Relaxed structures: amorphous SiO2/HfO2 with an oxide layer of 75% Ba and 25% P

Each slab has the added oxide between SiO2 below and HfO2 above. Learned potentials melted, quenched and relaxed it. DFT then relaxed only its middle, for up to 12 steps.

A slab (Ba6Hf24O107P2Si24), relaxed in r2SCAN:
163
Lattice="10.5 0 0 0 10.5 0 0 0 30" pbc="T T F"
O 4.816 9.271 5.277
O 5.303 1.534 5.403
O 2.946 6.941 5.5
O 7.318 10.379 5.488
O 1.127 8.597 5.591
O 5.71 4.229 5.704
Si 5.718 0.02 5.851
O 1.994 0.681 5.92
O 5.503 6.865 5.985
Si 4.252 7.87 5.993
O 0.053 6.23 6.067
O 7.854 5.862 6.203
Si 1.434 7.113 6.186
O 9.991 10.393 6.194
Si 5.011 2.874 6.285
O 3.381 3.003 6.251
O 0.699 2.908 6.36
Si 1.025 9.971 6.419
Si 8.499 0.38 6.5
O 8.59 2.023 6.478
Si 6.28 5.552 6.491
Si 2.096 2.129 6.676
Si 9.253 5.872 7.035
Si 9.8 2.844 7.207
O 5.594 0.103 7.474
O 3.852 8.416 7.46
O 9.397 4.352 7.574
O 5.571 2.79 7.83
O 1.685 7.072 7.805
O 1.512 9.627 7.949
O 8.112 10.235 7.943
O 6.005 5.307 8.092
O 2.183 1.842 8.281
O 9.069 6.907 8.298
Si 2.499 8.381 8.341
O 10.091 1.973 8.544
Si 6.66 10.375 8.655
Si 5.738 3.947 8.968
Si 0.986 1.804 9.368
O 6.099 9.031 9.4
O 4.198 4.276 9.602
O 9.681 8.733 9.828
Si 9.069 7.219 9.864
O 2.876 8.57 9.881
O 7.031 0.805 9.978
O 1.067 0.363 10.099
O 6.662 3.651 10.256
O 1.142 3.034 10.367
O 7.531 7.112 10.394
Si 0.075 9.754 10.698
O 9.874 6.219 10.818
Si 6.562 8.328 10.785
Si 3.809 5.047 11.008
O 2.788 6.355 11.025
Si 2.427 7.921 11.302
Si 7.843 0.402 11.402
O 9.491 0.206 11.453
O 5.296 5.401 11.565
O 0.966 8.673 11.581
O 5.295 7.955 11.692
O 7.445 9.332 11.684
Si 6.511 4.296 11.831
Si 1.399 3.411 11.935
O 2.938 4.03 11.947
O 8.014 4.816 12.19
Ba 4.652 1.266 12.326
Si 9.52 5.506 12.281
O 0.168 4.345 12.382
O 7.406 1.273 12.608
O 1.511 2.012 12.719
O 3.164 8.432 12.657
O 5.885 3.399 12.995
P 4.664 8.162 13.174
O 9.569 6.535 13.479
O 5.17 9.453 13.701
Ba 9.508 8.958 13.836
O 4.725 6.919 13.993
O 3.461 1.54 14.431
Si 1.893 2.004 14.376
O 0.873 0.815 14.884
Ba 8.056 2.414 14.87
O 1.829 3.515 14.877
Ba 4.235 4.312 15.171
O 7.42 10.48 15.757
O 8.387 8.224 16.09
Ba 4.804 0.28 16.228
O 2.536 8.958 16.444
O 6.037 2.835 16.506
P 8.261 9.615 16.69
O 9.664 10.212 16.748
Hf 1.268 10.411 16.707
O 9.488 3.186 16.842
Ba 9.575 5.929 16.849
O 2.354 1.397 17.359
O 1.349 6.445 18.01
O 7.594 9.597 18.119
O 4.232 4.155 18.331
O 4.473 6.83 18.348
O 7.519 6.865 18.371
Hf 2.62 7.903 18.408
Hf 6.113 3.116 18.451
O 7.827 4.322 18.487
O 1.084 9.332 18.468
O 4.415 9.376 18.476
Hf 9.422 2.941 18.741
O 0.923 3.733 18.722
Hf 2.736 2.791 18.821
Hf 6.042 7.98 18.913
O 4.721 1.682 18.991
O 7.55 1.811 19.187
O 9.941 1.087 19.382
O 9.732 6.433 19.786
Hf 0.944 5.462 19.911
Hf 8.075 0.077 19.996
Hf 4.352 5.486 20.02
Hf 7.897 5.63 20.025
Hf 4.21 0.084 20.05
O 2.426 1.271 20.115
Hf 0.874 10.392 20.106
O 2.629 6.641 20.166
O 6.032 4.175 20.41
O 6.21 9.614 20.395
O 9.526 4.036 20.521
O 2.763 4.078 20.509
O 6.044 6.779 20.473
O 2.666 9.258 20.493
O 9.604 9.378 20.56
O 4.386 0.04 22.148
O 7.882 0.036 22.149
O 0.887 0.035 22.154
O 0.883 5.286 22.158
O 4.388 5.29 22.156
O 7.884 5.286 22.159
O 0.887 2.759 22.349
O 7.882 2.762 22.35
O 0.883 8.01 22.345
O 7.885 8.009 22.348
O 4.381 2.763 22.35
O 4.382 8.014 22.353
Hf 2.634 3.874 22.643
Hf 6.133 3.876 22.643
Hf 9.636 3.876 22.641
Hf 2.632 9.126 22.635
Hf 6.135 9.124 22.636
Hf 9.633 9.125 22.635
Hf 0.884 1.289 23.736
Hf 4.383 1.287 23.735
Hf 7.882 1.289 23.733
Hf 0.884 6.542 23.737
Hf 4.383 6.54 23.74
Hf 7.885 6.538 23.74
O 2.64 5.246 24.112
O 6.134 5.243 24.118
O 9.636 5.246 24.114
O 2.641 10.494 24.108
O 6.135 10.494 24.108
O 9.627 10.497 24.105
O 2.632 2.434 24.168
O 6.129 2.434 24.164
O 9.635 2.436 24.161
O 2.629 7.687 24.162
O 6.135 7.683 24.161
O 9.635 7.687 24.161

A slab (Ba6Hf24O107P2Si24), relaxed in r2SCAN:
163
Lattice="10.5 0 0 0 10.5 0 0 0 30" pbc="T T F"
O 3.835 1.949 5.362
O 5.42 7.312 5.36
O 4.566 9.791 5.444
O 7.179 9.641 5.522
O 4.214 4.76 5.609
O 2.009 0.063 5.795
O 2.869 7.014 5.899
O 0.617 8.298 5.852
Si 5.799 8.831 5.927
O 9.753 10.49 5.854
Si 3.579 0.453 6.005
O 0.619 5.64 5.988
Si 4.319 6.324 6.104
O 7.817 1.751 6.211
Si 3.627 3.347 6.207
Si 8.202 0.136 6.334
Si 0.658 9.84 6.35
O 2.006 3.444 6.385
Si 1.352 7.005 6.448
O 9.778 3.491 6.496
Si 0.667 4.243 6.818
Si 8.435 2.931 7.196
O 5.976 8.555 7.52
O 3.978 0.544 7.583
O 4.425 3.103 7.603
O 7.401 4.099 7.719
O 4.625 6.351 7.707
O 8.092 10.269 7.928
O 0.725 9.852 7.959
O 1.272 7.04 8.081
Si 4.677 1.736 8.442
O 0.771 4.534 8.416
Si 5.634 7.336 8.533
O 8.822 2.155 8.562
O 6.238 1.427 8.766
Si 7.788 0.97 8.977
O 6.863 6.361 8.982
Si 6.857 4.719 9.124
Si 1.525 5.761 9.355
O 2.862 9.285 9.411
Si 1.353 9.831 9.434
O 5.421 4.29 9.681
O 2.751 4.55 9.7
O 4.009 2.109 9.879
O 5.058 7.971 9.887
Si 3.986 3.748 10.246
O 7.941 4.438 10.273
O 2.668 6.836 10.284
Si 3.513 8.151 10.393
O 8.002 0.458 10.471
O 1.368 0.614 10.512
O 0.421 5.87 10.517
Ba 8.957 7.246 10.526
O 0.328 9.04 10.496
Si 0.586 10.209 11.675
O 3.978 3.708 11.875
Si 7.871 4.093 11.875
O 3.654 8.789 11.895
Si 8.316 0.947 12.023
O 8.319 2.564 12.042
O 9.835 0.439 12.329
Ba 4.886 0.788 12.421
O 6.382 4.391 12.386
O 8.919 5.134 12.508
Ba 1.692 5.3 12.73
O 1.416 9.578 12.888
O 7.265 0.301 12.984
O 8.816 7.719 13.005
Si 4.995 4.03 13.196
Si 2.82 8.831 13.349
Si 8.788 6.294 13.697
O 5.176 2.665 13.983
O 4.249 5.18 14.006
O 2.757 7.431 14.036
O 3.539 9.946 14.291
O 7.381 5.896 14.408
O 0.691 3.731 14.562
O 10.045 6.072 14.661
Ba 8.252 9.486 15.187
Si 0.369 4.963 15.559
O 1.759 5.722 15.814
Hf 3.682 6.114 15.799
P 7.182 6.131 15.985
O 5.937 10.2 15.969
O 5.707 6.478 16.078
Hf 4.156 9.771 16.242
O 8.076 7.273 16.348
Ba 1.211 2.067 16.398
Ba 5.898 2.565 16.538
O 9.314 0.863 16.61
O 7.493 4.765 16.601
O 10.196 4.456 16.929
O 3.644 0.999 17.049
O 3.891 4.537 17.01
O 3.724 7.914 16.969
P 9.529 0.671 18.125
O 0.336 10.354 18.308
Hf 8.798 4.372 18.414
O 9.865 2.13 18.641
O 7.395 2.957 18.567
O 8.327 10.38 18.682
O 2.155 2.71 18.757
O 7.98 6.084 18.846
O 2.24 6.251 18.777
Hf 3.392 4.503 18.982
O 2.909 9.69 18.969
Hf 3.633 1.145 19.146
Hf 3.709 7.775 19.124
O 4.686 3.001 19.458
O 5.602 8.336 19.532
O 5.502 0.643 19.627
O 4.772 5.914 19.554
O 10.312 4.523 19.9
O 0.089 8.001 20.128
Hf 6.672 6.416 20.224
Hf 1.092 9.718 20.246
Hf 6.976 9.798 20.177
Hf 0.809 2.608 20.343
Hf 6.512 2.626 20.295
Hf 0.959 6.257 20.352
O 0.029 0.846 20.715
O 2.509 1.082 20.785
O 2.319 4.481 20.784
O 7.354 4.463 20.786
O 2.562 7.898 20.803
O 7.749 8.037 20.842
O 7.671 1.083 20.878
O 1.242 2.744 22.435
O 6.488 2.759 22.434
O 1.246 6.247 22.436
O 6.491 6.249 22.434
O 6.49 9.747 22.427
O 1.239 9.752 22.429
O 3.767 2.753 22.633
O 9.016 2.753 22.628
O 9.021 6.247 22.623
O 3.769 6.25 22.63
O 9.013 9.748 22.633
O 3.767 9.752 22.622
Hf 2.651 1.001 22.916
Hf 7.904 1.001 22.915
Hf 2.654 4.502 22.921
Hf 7.9 4.502 22.919
Hf 2.654 8.002 22.913
Hf 7.903 7.996 22.915
Hf 10.488 2.748 24.017
Hf 5.237 2.753 24.02
Hf 10.487 6.247 24.016
Hf 5.239 6.252 24.019
Hf 10.49 9.748 24.014
Hf 5.237 9.751 24.01
O 1.281 0.996 24.389
O 4.09 1 24.441
O 6.53 1.003 24.382
O 9.341 1.002 24.442
O 1.28 4.497 24.391
O 6.531 4.504 24.393
O 9.339 4.502 24.445
O 1.281 8.003 24.383
O 4.09 8.005 24.44
O 6.531 8.002 24.386
O 9.341 7.994 24.442
O 4.09 4.505 24.45

A slab (Ba6Hf24O107P2Si24), relaxed in r2SCAN:
163
Lattice="10.5 0 0 0 10.5 0 0 0 30" pbc="T T F"
O 3.696 0.195 5.284
O 1.957 2.213 5.322
O 0.95 10.071 5.371
O 6.264 9.827 5.485
Si 2.177 0.62 5.745
O 9.173 5.46 5.748
O 7.103 7.134 5.658
O 8.821 9.131 5.667
O 6.562 4.452 5.752
O 1.336 4.87 5.838
O 0.394 7.495 5.999
Si 5.102 0.3 6.141
O 3.919 3.954 6.097
Si 7.304 8.705 6.112
Si 2.313 3.588 6.188
Si 7.601 5.665 6.195
Si 10.387 9.056 6.155
O 5.554 1.892 6.261
Si 0.138 5.901 6.349
Si 5.445 3.518 6.555
O 2.238 0.575 7.353
O 4.855 10.169 7.625
O 2.057 3.175 7.736
O 6.982 8.707 7.726
O 10.259 9.547 7.698
O 7.612 5.646 7.817
O 0.058 5.784 7.963
O 5.776 3.847 8.145
Si 1.889 1.726 8.42
O 4.657 7.613 8.53
Si 5.565 8.991 8.491
O 0.335 1.472 8.817
Si 6.919 4.729 8.949
O 2.452 6.039 8.969
Si 10.296 10.442 9.027
Si 0.867 5.805 9.342
O 8.233 3.908 9.412
O 2.961 1.44 9.554
Si 3.54 7.053 9.645
O 8.964 0.192 9.918
O 5.957 9.61 9.958
O 0.37 4.457 10.083
O 0.759 9.714 10.095
O 0.424 7.121 10.196
O 6.184 5.201 10.299
O 2.809 8.319 10.311
O 3.975 3.575 10.538
Si 9.33 4.119 10.617
Si 1.264 8.381 10.832
Si 3.5 2.068 10.919
O 4.089 6.249 10.938
Si 4.809 4.816 11.148
O 9.357 2.638 11.25
Si 5.996 0.027 11.341
Si 9.014 1.083 11.322
O 4.831 1.206 11.36
Ba 7.773 7.475 11.528
O 7.419 0.857 11.683
O 8.888 5.209 11.661
O 2.256 2.005 11.946
O 10.26 0.677 12.339
O 1.105 8.335 12.411
O 5.844 9.577 12.583
O 4.982 4.374 12.671
Si 1.144 1.374 12.994
O 6.593 6.254 13.38
O 9.193 7.827 13.456
O 2.037 0.236 13.739
Si 0.259 7.806 13.77
Si 5.663 5.103 14.014
O 0.801 2.526 14.088
Ba 5.531 1.624 14.17
Ba 9.009 5.047 14.258
O 0.758 6.363 14.262
Ba 5.493 8.199 14.644
O 6.521 3.915 14.703
O 4.556 5.709 15.032
O 0.67 8.86 15.001
Si 1.939 9.907 15.177
O 3.719 2.563 15.497
O 3.276 9.055 15.509
Hf 1.872 2.48 15.839
O 7.343 6.478 16.204
Ba 2.357 6.613 16.237
O 1.641 0.561 16.307
O 7.063 1.418 16.278
O 9.115 2.831 16.904
O 1.681 4.056 17.002
O 6.52 8.78 17.022
P 8.207 1.59 17.221
Ba 5.438 4.014 17.184
P 7.435 7.523 17.265
O 8.983 0.328 17.566
O 8.839 7.952 17.625
O 3.627 5.372 18.541
O 7.649 2.17 18.626
O 6.718 7.065 18.604
O 3.657 2.646 18.727
O 3.859 7.934 18.748
O 0.786 7.962 18.828
O 0.609 2.53 18.894
Hf 9.4 3.635 18.881
O 0.751 10.386 18.902
Hf 2.182 4.023 19.022
Hf 5.641 8.972 18.954
Hf 9.534 9.328 19.005
O 0.22 5.133 19.133
O 4.295 10.428 19.17
Hf 2.401 9.292 19.342
O 8.07 4.934 19.472
O 7.254 9.991 19.544
Hf 3.93 1.572 20.335
Hf 3.939 6.427 20.255
Hf 0.583 6.679 20.346
Hf 0.628 1.275 20.426
Hf 7.633 1.23 20.465
Hf 7.199 6.318 20.479
O 9.413 0.116 20.613
O 5.558 5.324 20.641
O 2.224 5.426 20.643
O 9.236 7.712 20.642
O 2.361 0.201 20.773
O 5.817 2.142 20.82
O 9.231 2.673 20.762
O 5.692 7.974 20.774
O 2.237 2.741 20.886
O 2.285 7.968 20.877
O 0.5 1.501 22.516
O 3.997 1.501 22.515
O 7.502 1.502 22.515
O 0.502 6.75 22.514
O 4.004 6.752 22.515
O 7.506 6.752 22.511
O 0.505 4.029 22.713
O 4.005 4.029 22.715
O 7.507 4.03 22.712
O 0.504 9.279 22.709
O 4.004 9.28 22.709
O 7.503 9.279 22.706
Hf 2.253 2.917 23
Hf 5.757 2.919 22.999
Hf 9.255 2.917 23.001
Hf 2.254 8.168 22.996
Hf 5.753 8.168 22.994
Hf 9.254 8.167 22.994
Hf 0.502 0.254 24.099
Hf 4.003 0.255 24.099
Hf 7.503 0.252 24.098
Hf 0.504 5.503 24.101
Hf 4.005 5.503 24.101
Hf 7.507 5.506 24.099
O 2.251 1.549 24.473
O 5.751 1.55 24.471
O 9.252 1.55 24.476
O 2.254 4.357 24.529
O 5.758 4.359 24.526
O 9.255 4.36 24.526
O 2.255 6.798 24.47
O 5.757 6.8 24.468
O 9.254 6.802 24.472
O 2.253 9.608 24.521
O 5.754 9.608 24.522
O 9.251 9.609 24.518

A slab (Ba6Hf24O107P2Si24), relaxed in r2SCAN:
163
Lattice="10.5 0 0 0 10.5 0 0 0 30" pbc="T T F"
O 6.327 1.685 5.343
O 8.274 3.358 5.262
O 5.627 4.313 5.577
O 10.084 5.055 5.671
O 4.597 10.316 5.703
O 1.891 0.118 5.802
Si 6.782 3.162 5.834
O 0.167 2.249 5.976
Si 9.652 3.538 6.118
O 1.067 7.062 6.124
O 9.02 7.674 6.143
O 9.786 10.264 6.103
O 7.184 9.766 6.205
Si 5.993 0.391 6.271
O 3.271 8.268 6.343
O 3.303 5.57 6.418
Si 3.222 9.884 6.423
Si 0.534 0.724 6.506
Si 10.114 6.482 6.481
Si 8.67 9.215 6.634
Si 4.653 4.762 6.843
Si 2.508 6.942 6.835
O 6.888 3.154 7.462
O 4.352 3.371 7.679
O 9.363 3.619 7.701
O 5.704 0.952 7.795
O 5.41 5.811 7.809
O 3.261 10.345 7.976
O 0.81 0.624 8.135
O 9.987 6.098 8.073
Si 5.638 2.513 8.268
O 8.748 9.251 8.255
O 2.224 7.022 8.428
Si 9.175 4.836 8.74
O 6.569 7.898 8.753
Si 2.168 0.381 9.025
O 7.698 5.417 9.004
Si 6.348 6.304 9.009
Si 7.634 8.987 9.421
O 2.079 1.757 9.918
O 5.825 2.389 9.861
O 6.956 10.38 9.92
Si 2.086 6.779 10.003
O 9.841 4.248 10.107
O 1.883 5.145 10.214
O 2.192 9.756 10.225
O 5.755 6.07 10.483
O 4.473 0.332 10.626
O 0.683 7.37 10.617
Si 5.987 0.919 10.702
O 8.323 8.349 10.724
O 3.291 7.244 10.934
Si 0.656 4.504 11.037
Si 1.256 1.635 11.378
Si 3.234 10.19 11.421
O 10.333 1.064 11.684
O 1.26 3.225 11.808
Si 6.056 5.991 12.087
O 6.3 1.382 12.175
O 0.046 5.412 12.246
Si 0.431 7.004 12.182
O 2.425 0.85 12.263
Ba 4.197 3.206 12.379
Si 8.218 8.278 12.36
Ba 8.392 2.928 12.544
O 3.747 9.105 12.464
O 6.364 4.513 12.561
O 7.185 7.032 12.602
Si 3.409 7.49 12.655
O 4.636 6.381 12.827
O 9.757 7.855 12.84
O 1.836 7.066 12.965
O 7.894 9.552 13.21
Ba 10.376 0.015 14.245
O 4.098 1.735 14.546
O 3.62 7.767 14.45
Ba 6.049 10.384 14.786
O 8.29 1.506 14.853
O 3.275 4.066 14.912
O 8.839 4.106 14.862
O 1.597 2.201 14.962
O 1.238 8.438 15.228
P 3.042 2.562 15.279
P 2.659 8.152 15.618
Ba 5.325 5.85 15.72
Si 8.433 2.838 15.766
Ba 0.703 4.886 15.775
O 6.58 8.171 16.392
O 3.331 9.261 16.449
O 6.999 3.043 16.584
O 2.785 6.941 16.621
O 3.277 2.428 16.824
O 9.683 2.644 16.844
O 0.669 6.304 18.17
O 5.023 6.931 18.246
O 4.891 4.342 18.346
Hf 3.368 8.158 18.321
Hf 6.738 8.201 18.264
O 8.39 6.929 18.386
O 8.547 9.444 18.392
Hf 6.666 3.205 18.544
O 8.402 4.346 18.541
O 1.395 9.026 18.535
O 4.964 9.472 18.458
O 1.386 3.724 18.559
Hf 3.35 2.947 18.734
Hf 9.923 2.94 18.78
Hf 10.113 7.889 18.8
O 5.229 1.876 19.112
O 8.045 1.873 19.226
O 10.447 1.177 19.589
O 2.885 1.231 19.67
O 2.991 6.643 19.753
Hf 1.304 5.41 19.88
Hf 4.88 5.683 19.934
Hf 8.545 0.118 19.966
Hf 4.806 0.157 20.006
Hf 8.28 5.676 20.05
Hf 1.432 10.39 20.007
O 6.589 6.817 20.184
O 3.202 4.173 20.433
O 6.593 4.243 20.425
O 10.122 6.703 20.401
O 3.228 9.321 20.443
O 6.682 9.793 20.402
O 10.122 4.133 20.482
O 10.141 9.32 20.494
O 1.401 0.091 22.115
O 4.902 0.094 22.117
O 8.392 0.095 22.116
O 1.401 5.342 22.12
O 4.902 5.346 22.121
O 8.393 5.346 22.122
O 1.404 2.815 22.311
O 4.906 2.818 22.316
O 8.404 2.819 22.314
O 1.403 8.065 22.313
O 4.904 8.067 22.317
O 8.402 8.068 22.314
Hf 3.154 3.931 22.602
Hf 6.653 3.936 22.605
Hf 10.154 3.931 22.602
Hf 3.155 9.18 22.599
Hf 6.653 9.184 22.602
Hf 10.154 9.179 22.598
Hf 1.404 1.343 23.698
Hf 4.905 1.345 23.702
Hf 8.403 1.346 23.7
Hf 1.404 6.594 23.703
Hf 4.904 6.595 23.706
Hf 8.402 6.596 23.705
O 3.153 0.049 24.07
O 10.151 0.05 24.068
O 6.652 0.051 24.078
O 3.153 2.49 24.128
O 6.655 2.492 24.128
O 10.155 2.491 24.127
O 3.154 5.3 24.075
O 6.651 5.302 24.084
O 10.152 5.3 24.073
O 3.153 7.742 24.13
O 6.655 7.744 24.131
O 10.154 7.742 24.128

A slab (Ba6Hf24O107P2Si24), relaxed in r2SCAN:
163
Lattice="10.5 0 0 0 10.5 0 0 0 30" pbc="T T F"
O 10.432 10.447 5.091
O 2.629 0.649 5.192
O 0.204 5.222 5.189
O 7.85 9.579 5.214
O 2.8 4.302 5.308
O 0.784 2.546 5.369
O 5.471 4.987 5.42
O 8.093 5.905 5.38
O 9.876 7.841 5.542
O 6.049 7.687 5.573
O 5.212 10.276 5.588
Si 1.084 0.961 5.672
Si 1.238 4.073 5.77
Si 9.383 9.387 5.784
O 4.524 2.376 5.904
Si 6.55 6.152 5.887
Si 9.622 6.257 5.889
Si 4.257 4.004 6.004
Si 6.425 9.243 5.972
Si 4.026 0.804 6.06
O 1.032 0.646 7.26
O 1.184 4.244 7.382
O 9.28 9.691 7.389
O 6.723 6.075 7.481
O 9.85 6.064 7.508
O 3.598 0.367 7.593
O 4.113 4.438 7.561
O 6.734 9.429 7.574
Si 8.024 10.09 8.337
Si 2.177 0.593 8.382
O 7.815 1.216 8.428
Si 0.467 5.274 8.402
O 5.628 2.714 8.707
Si 4.674 4.028 9.002
O 1.529 6.206 9.146
Si 6.713 6.162 9.108
O 2.173 1.944 9.25
O 10.187 4.277 9.414
O 1.941 9.873 9.392
Si 6.863 2.001 9.481
O 5.537 5.22 9.634
O 8.076 5.604 9.776
O 8.256 9.445 9.786
O 6.517 7.59 9.867
O 3.509 3.9 10.104
O 7.854 3.032 10.251
Si 8.85 4.305 10.306
O 6.252 1.012 10.601
Si 2.571 2.684 10.61
Si 1.532 6.943 10.589
O 0.472 8.15 10.564
Si 1.005 9.704 10.738
Si 7.511 8.456 10.8
O 10.428 0.324 10.913
O 3.012 7.408 11.041
O 4.478 9.581 11.218
O 1.283 3.235 11.407
O 3.457 1.802 11.616
Si 5.649 0.028 11.736
O 1.083 5.871 11.725
O 9.414 4.291 11.844
O 8.389 7.543 11.815
Si 3.369 8.692 12.046
O 6.908 9.463 12.003
O 2.006 9.593 12.049
Si 0.523 4.429 12.206
Ba 9.357 1.237 12.838
O 5.305 0.844 13.092
Si 3.998 1.925 13.166
Si 8.389 8.166 13.326
O 3.835 8.154 13.458
O 4.495 3.369 13.609
O 0.825 4.334 13.745
O 9.57 9.136 13.651
Ba 3.217 5.694 13.881
O 2.856 1.319 14.129
O 7.464 7.547 14.407
O 8.102 0.785 15.325
O 10.389 1.763 15.433
Ba 0.665 8.537 15.838
Hf 1.912 1.509 15.875
O 8.347 3.213 15.948
Ba 5.999 9.138 15.907
P 8.917 1.79 16.097
Ba 5.564 3.6 16.057
Ba 0.138 4.743 16.106
O 2.234 6.504 16.216
O 2.78 3.168 16.325
O 2.502 10.237 16.489
O 9.14 1.632 17.62
O 7.607 9.997 17.715
O 6.544 7.521 17.834
O 1.267 1.676 17.939
O 6.296 2.088 17.921
O 9.602 7.607 17.884
O 4.068 8.325 17.918
O 4.052 4.803 18.018
O 6.765 4.81 18.147
Hf 2.785 6.547 18.185
O 3.799 1.375 18.293
O 1.443 4.79 18.28
O 9.225 4.764 18.252
O 1.595 8.36 18.252
Hf 2.808 3.183 18.457
Hf 3.007 9.975 18.47
Hf 7.901 3.125 18.646
Hf 8.049 6.465 18.6
P 8.011 10.076 19.131
O 9.582 10.062 19.387
Hf 5.49 8.095 19.494
Hf 0.25 1.365 19.619
Hf 0.13 8.106 19.586
Hf 5.402 1.582 19.671
Hf 5.378 4.846 19.741
O 4.807 10.057 19.667
Hf 0.098 4.771 19.794
O 4.209 6.581 19.785
O 7.497 0.791 19.944
O 9.53 2.921 19.945
O 4.164 3.183 20.036
O 1.496 6.546 20.031
O 7.505 8.896 19.98
O 1.545 2.979 20.144
O 1.632 10.207 20.062
O 6.707 3.237 20.222
O 6.813 6.441 20.236
O 9.452 6.495 20.199
O 5.595 8.388 21.638
O 0.358 1.186 21.789
O 0.474 4.779 21.816
O 5.564 5.031 21.803
O 0.367 8.321 21.778
O 5.715 1.346 21.93
O 2.981 4.85 21.932
O 2.904 8.312 21.873
O 2.921 1.194 22.018
Hf 2.081 3.057 22.16
O 8.176 4.55 22.222
Hf 1.874 6.512 22.179
Hf 1.792 10.008 22.243
Hf 6.907 10.007 22.166
Hf 7.117 6.377 22.349
O 8.152 8.402 22.393
O 8.226 0.918 22.818
Hf 7.028 2.855 23.308
Hf 4.391 8.285 23.287
Hf 9.755 4.736 23.406
Hf 4.51 4.986 23.441
Hf 9.813 8.077 23.444
Hf 4.443 1.099 23.54
Hf 9.988 1.399 23.539
O 3.667 3.062 23.61
O 0.751 3.062 23.686
O 0.561 6.488 23.748
O 5.739 6.814 23.724
O 5.686 9.821 23.736
O 3.247 6.603 23.777
O 3.136 9.945 23.849
O 8.621 6.428 23.867
O 0.159 9.973 23.892
O 8.838 3.008 24.248
O 6.199 4.341 24.228
O 5.968 1.789 24.548

A slab (Ba6Hf24O107P2Si24), relaxed in r2SCAN:
163
Lattice="10.5 0 0 0 10.5 0 0 0 30" pbc="T T F"
O 8.019 7.15 5.229
O 6.321 9.27 5.335
O 5.318 6.712 5.481
O 4.869 4.063 5.622
O 8.17 0.663 5.684
Si 6.573 7.713 5.807
O 5.598 1.404 5.856
O 0.346 6.641 5.876
O 3.066 2.214 6.034
Si 6.651 0.181 6.121
O 2.818 5.676 6.128
Si 4.449 5.534 6.222
O 0.367 1.914 6.272
Si 9.285 6.987 6.268
Si 4.62 2.615 6.354
Si 9.27 1.555 6.55
O 8.524 3.012 6.453
O 1.88 10.378 6.599
Si 1.857 1.486 6.831
Si 1.638 6.504 6.878
O 9.398 8.479 6.92
O 8.886 5.684 7.15
O 2.342 7.92 7.198
O 6.735 7.722 7.427
Si 8.494 4.187 7.566
O 6.513 10.289 7.719
O 4.791 5.529 7.817
Si 1.972 9.331 7.833
O 9.37 0.597 7.873
O 4.869 2.918 7.956
Si 9.541 9.507 8.176
O 7.057 4.287 8.267
O 1.124 5.967 8.345
O 2.27 1.735 8.419
Si 6.81 8.898 8.537
O 9.59 3.572 8.594
Si 5.484 4.293 8.611
O 0.569 9.319 8.669
O 3.149 9.835 8.825
O 8.349 8.98 9.143
Si 3.064 0.787 9.561
Si 1.375 5.552 9.848
O 5.907 8.969 9.866
O 4.595 0.864 10.116
O 2.946 5.719 10.1
Si 9.957 3.402 10.166
O 0.956 4.053 10.204
O 5.295 4.573 10.207
O 10.253 1.899 10.773
O 0.471 6.514 10.786
O 2.172 0.89 10.902
Si 5.425 10.178 10.947
O 8.8 3.988 11.06
Si 4.103 5.273 11.113
Ba 7.578 6.092 11.711
Si 0.997 1.527 11.784
O 4.666 6.633 11.801
O 6.507 0.35 11.897
O 4.394 9.296 11.887
O 3.598 4.209 12.192
O 2.248 7.798 12.188
Si 0.967 6.83 12.303
Si 3.839 7.911 12.551
O 1.435 2.812 12.668
O 0.356 0.486 12.827
Ba 8.289 2.196 12.892
O 10.191 7.479 13.008
O 1.449 5.474 13.072
Si 2.328 4.067 13.25
O 7.565 7.894 13.392
O 8.157 4.629 13.814
Si 9.011 8.031 14.039
O 4.067 7.898 14.106
O 9.273 9.614 14.255
Ba 5.929 9.684 14.419
Si 0.15 10.473 14.399
O 2.788 3.834 14.727
O 1.42 9.797 15.047
O 10.168 1.299 15.243
O 9.203 7.211 15.4
Hf 8.595 5.271 15.558
Ba 2.005 7.02 15.786
O 0.087 4.921 15.99
Ba 2.213 1.764 16.103
O 6.595 5.703 16.159
O 7.554 0.286 16.384
O 4.749 0.865 16.528
O 8.541 3.362 16.595
O 6.448 8.136 16.692
O 4.338 6.656 16.793
Hf 9.088 1.441 17.04
P 5.813 6.736 17.002
Ba 6.11 3.513 17.688
Hf 10.255 4.354 17.819
Hf 7.429 9.464 17.885
P 4.554 0.482 17.986
O 0.358 2.329 17.98
O 8.826 5.745 18.029
O 9.403 10.055 18.005
O 3.298 10.128 18.141
O 6.103 6.446 18.508
O 1.264 5.325 18.58
O 5.768 10.29 18.629
O 8.006 1.735 18.785
O 4.3 1.815 18.762
O 1.054 0.14 19.247
O 8.24 8.361 19.479
O 4.61 4.335 19.669
O 3.969 8.124 19.748
O 7.489 4.261 19.805
Hf 8.04 6.215 19.84
Hf 9.952 9.531 19.883
Hf 2.607 9.482 20.031
Hf 0.897 1.934 20.091
O 0.979 8.323 20.072
O 10.099 3.521 20.173
Hf 4.588 6.314 20.175
O 2.243 3.363 20.519
Hf 1.06 5.151 20.534
Hf 8.056 2.586 20.553
Hf 4.255 2.686 20.666
O 2.839 0.904 20.939
O 9.698 0.919 20.912
O 9.744 6.111 20.916
O 6.16 1.944 20.982
O 2.754 6.062 21.037
O 6.335 6.409 21.034
O 0.988 4.71 22.634
O 4.483 4.711 22.637
O 7.992 4.714 22.637
O 0.983 9.961 22.629
O 4.493 9.962 22.63
O 7.987 9.963 22.63
O 0.992 1.989 22.818
O 4.486 1.99 22.823
O 7.989 1.989 22.823
O 0.989 7.235 22.827
O 4.488 7.237 22.825
O 7.986 7.238 22.825
Hf 2.738 0.872 23.108
Hf 6.237 0.872 23.111
Hf 9.739 0.87 23.11
Hf 2.738 6.119 23.12
Hf 6.237 6.122 23.117
Hf 9.737 6.119 23.12
Hf 0.99 3.454 24.216
Hf 4.487 3.454 24.218
Hf 7.991 3.455 24.216
Hf 0.988 8.705 24.214
Hf 4.489 8.706 24.214
Hf 7.988 8.709 24.215
O 2.737 2.302 24.643
O 6.237 2.308 24.639
O 9.741 2.305 24.636
O 2.733 4.745 24.593
O 6.238 4.748 24.588
O 9.742 4.747 24.594
O 2.74 7.555 24.646
O 6.236 7.558 24.643
O 9.736 7.557 24.642
O 2.735 9.996 24.576
O 6.24 10.001 24.586
O 9.737 9.999 24.585
